Relaxed surfaces of CdMg2F6 (P42/mnm)

Miller indices refer to the conventional cell with roughly a = 4.8 Å, c = 9.6 Å. A slab's termination, or an adsorbate's site, needn't be the most stable one. Unless it was free, the lattice is the bulk crystal's, which may come from another functional.

A (110) slab (6 Cd, 36 F and 12 Mg atoms), relaxed in r2SCAN:
54
Lattice="6.7907 0 0 0 9.5492 0 0 0 23.9767" pbc="T T F"
F 0 3.032 7.242
F 0 6.518 7.242
F 0 0 7.364
F 2.084 1.758 8.446
F 4.707 1.758 8.446
F 2.084 7.792 8.446
F 4.707 7.792 8.446
Cd 3.395 0 8.527
Mg 0 1.58 8.464
Cd 0 4.775 8.461
Mg 0 7.969 8.464
F 2.219 4.775 8.59
F 4.572 4.775 8.59
Mg 3.395 3.196 8.735
Mg 3.395 6.353 8.735
F 0 0 9.801
F 0 3.004 9.98
F 0 6.545 9.98
F 3.395 3.011 10.629
F 3.395 6.538 10.629
F 3.395 0 10.741
Cd 0 0 11.988
Mg 3.395 1.561 11.988
F 1.42 1.732 11.988
F 5.371 1.732 11.988
Mg 0 3.162 11.988
F 1.223 4.775 11.988
Cd 3.395 4.775 11.988
F 5.568 4.775 11.988
Mg 0 6.387 11.988
F 1.42 7.817 11.988
F 5.371 7.817 11.988
Mg 3.395 7.988 11.988
F 3.395 0 13.236
F 3.395 3.011 13.348
F 3.395 6.538 13.348
F 0 3.004 13.996
F 0 6.545 13.996
F 0 0 14.176
Mg 3.395 3.196 15.242
Mg 3.395 6.353 15.242
Cd 3.395 0 15.45
F 2.219 4.775 15.387
F 4.572 4.775 15.387
Mg 0 1.58 15.513
F 2.084 1.758 15.531
F 4.707 1.758 15.531
Cd 0 4.775 15.516
F 2.084 7.792 15.531
F 4.707 7.792 15.531
Mg 0 7.969 15.513
F 0 0 16.613
F 0 3.032 16.735
F 0 6.518 16.735

A (110) slab with CO added as an adsorbate (1 C, 6 Cd, 36 F, 12 Mg and 1 O atoms), relaxed in r2SCAN with the first 34 atoms held:
56
Lattice="6.7907 0 0 0 9.5492 0 0 0 23.9767" pbc="T T F"
F 0 3.032 5.992
F 0 6.518 5.992
F 0 0 6.114
Mg 0 1.58 7.214
F 2.084 1.758 7.196
F 4.707 1.758 7.196
Cd 0 4.775 7.211
F 2.084 7.792 7.196
F 4.707 7.792 7.196
Mg 0 7.969 7.214
Cd 3.395 0 7.277
F 2.219 4.775 7.34
F 4.572 4.775 7.34
Mg 3.395 3.196 7.485
Mg 3.395 6.353 7.485
F 0 0 8.551
F 0 3.004 8.73
F 0 6.545 8.73
F 3.395 3.011 9.379
F 3.395 6.538 9.379
F 3.395 0 9.491
Cd 0 0 10.738
Mg 3.395 1.561 10.738
F 1.42 1.732 10.738
F 5.371 1.732 10.738
Mg 0 3.162 10.738
F 1.223 4.775 10.738
Cd 3.395 4.775 10.738
F 5.568 4.775 10.738
Mg 0 6.387 10.738
F 1.42 7.817 10.738
F 5.371 7.817 10.738
Mg 3.395 7.988 10.738
F 3.395 0 11.986
F 3.419 3.016 12.084
F 3.419 6.533 12.084
F 6.778 3.019 12.744
F 6.778 6.53 12.744
F 6.772 0 12.931
Mg 3.453 3.197 13.969
Mg 3.453 6.351 13.969
F 4.626 4.774 14.118
Cd 3.32 -0.001 14.244
Mg 0.012 1.59 14.238
F 2.074 1.837 14.211
F 2.273 4.774 14.164
F 2.074 7.712 14.21
Mg 0.012 7.959 14.238
F 4.726 1.734 14.284
Cd 0.056 4.774 14.269
F 4.726 7.814 14.285
F 0.196 0 15.358
F 6.786 3.023 15.495
F 6.787 6.525 15.495
C 2.663 9.547 16.628
O 2.292 9.546 17.684

A (110) slab with CO added as an adsorbate (1 C, 6 Cd, 36 F, 12 Mg and 1 O atoms), relaxed in r2SCAN with the first 34 atoms held:
56
Lattice="6.7907 0 0 0 9.5492 0 0 0 23.9767" pbc="T T F"
F 0 3.032 5.992
F 0 6.518 5.992
F 0 0 6.114
Mg 0 1.58 7.214
F 2.084 1.758 7.196
F 4.707 1.758 7.196
Cd 0 4.775 7.211
F 2.084 7.792 7.196
F 4.707 7.792 7.196
Mg 0 7.969 7.214
Cd 3.395 0 7.277
F 2.219 4.775 7.34
F 4.572 4.775 7.34
Mg 3.395 3.196 7.485
Mg 3.395 6.353 7.485
F 0 0 8.551
F 0 3.004 8.73
F 0 6.545 8.73
F 3.395 3.011 9.379
F 3.395 6.538 9.379
F 3.395 0 9.491
Cd 0 0 10.738
Mg 3.395 1.561 10.738
F 1.42 1.732 10.738
F 5.371 1.732 10.738
Mg 0 3.162 10.738
F 1.223 4.775 10.738
Cd 3.395 4.775 10.738
F 5.568 4.775 10.738
Mg 0 6.387 10.738
F 1.42 7.817 10.738
F 5.371 7.817 10.738
Mg 3.395 7.988 10.738
F 3.395 0 11.986
F 3.381 3.013 12.125
F 3.374 6.55 12.088
F 0.025 2.993 12.741
F 0.017 6.552 12.742
F 0.098 9.529 12.929
F 4.65 4.801 13.946
Mg 3.458 6.353 13.972
Mg 3.491 3.19 14.058
F 4.724 1.622 14.172
Mg 6.788 1.563 14.243
Cd 0.072 4.765 14.216
F 2.29 4.786 14.248
Cd 3.247 9.537 14.178
F 2.071 1.816 14.321
F 2.075 7.712 14.321
F 4.698 7.853 14.261
Mg 6.781 7.956 14.269
F 0.128 9.542 15.367
F 6.614 3.029 15.464
F 6.691 6.485 15.475
C 3.926 3.258 16.445
O 4.166 3.252 17.539
